Relaxed surfaces of Nb3Cu2 (I4/mmm)

Miller indices refer to the conventional cell with roughly a = 3.3 Å, c = 14.6 Å. A slab's termination, or an adsorbate's site, needn't be the most stable one. Unless it was free, the lattice is the bulk crystal's, which may come from another functional.

A (110) slab with H added as an adsorbate (16 Cu, 1 H and 24 Nb atoms), relaxed in RPBE with the first 20 atoms held:
41
Lattice="2.351 7.3527 0 -9.4041 0 0 0 0 21.8331" pbc="T T F"
Nb -4.702 0 6.177
Nb 0 0 6.177
Nb -7.053 1.485 6.213
Nb -2.351 1.485 6.213
Cu -4.702 3.046 6.223
Cu 0 3.046 6.223
Cu -7.053 4.307 6.223
Cu -2.351 4.307 6.223
Nb -4.702 5.868 6.213
Nb 0 5.868 6.213
Nb -4.702 1.571 8.447
Nb 0 1.571 8.447
Nb -7.053 5.782 8.447
Nb -2.351 5.782 8.447
Nb -7.053 0 8.512
Nb -2.351 0 8.512
Cu -7.053 3.011 8.531
Cu -2.351 3.011 8.531
Cu -4.702 4.342 8.531
Cu 0 4.342 8.531
Nb -4.708 0.001 10.823
Cu -4.709 3.01 10.799
Cu -0.018 3.022 10.777
Cu -7.062 4.328 10.777
Cu -2.367 4.345 10.799
Nb 2.347 7.351 10.826
Nb -7.062 1.568 10.897
Nb -2.357 1.57 10.896
Nb -4.71 5.785 10.894
Nb -0.005 5.782 10.898
Nb -4.715 1.496 13.125
Nb 0.001 1.519 13.106
Cu -7.062 3.048 13.124
Cu -2.352 3.045 13.116
Cu -4.709 4.304 13.116
Cu -0.006 4.305 13.122
Nb -7.049 5.826 13.104
Nb -2.357 5.864 13.126
Nb -7.031 0 13.169
Nb -2.376 0 13.168
H 1.763 7.348 14.28

A (110) slab with H added as an adsorbate (16 Cu, 1 H and 24 Nb atoms), relaxed in RPBE with the first 20 atoms held:
41
Lattice="2.351 7.3527 0 -9.4041 0 0 0 0 21.8331" pbc="T T F"
Nb -4.702 0 6.177
Nb 0 0 6.177
Nb -7.053 1.485 6.213
Nb -2.351 1.485 6.213
Cu -4.702 3.046 6.223
Cu 0 3.046 6.223
Cu -7.053 4.307 6.223
Cu -2.351 4.307 6.223
Nb -4.702 5.868 6.213
Nb 0 5.868 6.213
Nb -4.702 1.571 8.447
Nb 0 1.571 8.447
Nb -7.053 5.782 8.447
Nb -2.351 5.782 8.447
Nb -7.053 0 8.512
Nb -2.351 0 8.512
Cu -7.053 3.011 8.531
Cu -2.351 3.011 8.531
Cu -4.702 4.342 8.531
Cu 0 4.342 8.531
Nb -4.702 0 10.827
Nb 0 0 10.819
Cu -4.698 3.008 10.801
Cu -0.005 3.029 10.761
Cu -7.048 4.323 10.761
Cu -2.356 4.344 10.801
Nb -7.053 1.567 10.902
Nb -2.352 1.569 10.901
Nb -4.701 5.784 10.901
Nb 0 5.786 10.902
Nb -4.705 1.487 13.129
Nb -0.002 1.533 13.078
Cu -7.053 3.046 13.121
Cu -2.35 3.05 13.12
Cu -4.703 4.302 13.12
Cu 0 4.307 13.121
Nb -7.051 5.819 13.078
Nb -2.348 5.866 13.129
Nb -2.368 0.001 13.177
Nb -4.685 7.352 13.177
H 0 0 14.322

A (110) slab with N added as an adsorbate (16 Cu, 1 N and 24 Nb atoms), relaxed in RPBE with the first 20 atoms held:
41
Lattice="2.351 7.3527 0 -9.4041 0 0 0 0 21.8331" pbc="T T F"
Nb -4.702 0 6.177
Nb 0 0 6.177
Nb -7.053 1.485 6.213
Nb -2.351 1.485 6.213
Cu -4.702 3.046 6.223
Cu 0 3.046 6.223
Cu -7.053 4.307 6.223
Cu -2.351 4.307 6.223
Nb -4.702 5.868 6.213
Nb 0 5.868 6.213
Nb -4.702 1.571 8.447
Nb 0 1.571 8.447
Nb -7.053 5.782 8.447
Nb -2.351 5.782 8.447
Nb -7.053 0 8.512
Nb -2.351 0 8.512
Cu -7.053 3.011 8.531
Cu -2.351 3.011 8.531
Cu -4.702 4.342 8.531
Cu 0 4.342 8.531
Cu -0.002 3.066 10.688
Cu -7.049 4.286 10.688
Nb 0 0 10.819
Cu -4.697 2.999 10.832
Cu -2.355 4.354 10.832
Nb -4.702 0 10.874
Nb -7.058 1.568 10.927
Nb -2.344 1.582 10.904
Nb -4.708 5.771 10.904
Nb 0.006 5.785 10.927
Nb 0.029 1.893 13.029
Nb -7.085 5.46 13.029
Cu -2.381 3.074 13.145
Cu -4.676 4.28 13.147
Nb -2.283 0.03 13.174
Nb -4.681 1.463 13.191
Nb -2.374 5.89 13.191
Nb -4.772 7.323 13.174
Cu -6.939 2.868 13.352
Cu -0.117 4.484 13.35
N 0 0 13.553

A (110) slab (16 Cu and 24 Nb atoms), relaxed in RPBE with the first 20 atoms held:
40
Lattice="2.351 7.3527 0 -9.4041 0 0 0 0 21.8331" pbc="T T F"
Nb -4.702 0 6.177
Nb 0 0 6.177
Nb -7.053 1.485 6.213
Nb -2.351 1.485 6.213
Cu -4.702 3.046 6.223
Cu 0 3.046 6.223
Cu -7.053 4.307 6.223
Cu -2.351 4.307 6.223
Nb -4.702 5.868 6.213
Nb 0 5.868 6.213
Nb -4.702 1.571 8.447
Nb 0 1.571 8.447
Nb -7.053 5.782 8.447
Nb -2.351 5.782 8.447
Nb -7.053 0 8.512
Nb -2.351 0 8.512
Cu -7.053 3.011 8.531
Cu -2.351 3.011 8.531
Cu -4.702 4.342 8.531
Cu 0 4.342 8.531
Nb -4.703 0 10.821
Nb -0.001 0 10.822
Cu -4.703 3.011 10.801
Cu -0.001 3.011 10.801
Cu -7.054 4.342 10.801
Cu -2.352 4.342 10.801
Nb -7.054 1.57 10.887
Nb -2.352 1.57 10.887
Nb -4.702 5.783 10.887
Nb -0.002 5.782 10.887
Nb -4.705 1.487 13.119
Nb -0.002 1.488 13.117
Cu -7.054 3.047 13.112
Cu -2.352 3.046 13.112
Cu -4.704 4.306 13.112
Cu -0.002 4.305 13.112
Nb -7.055 5.864 13.117
Nb -2.352 5.864 13.119
Nb -7.053 0 13.157
Nb -2.354 -0.001 13.157
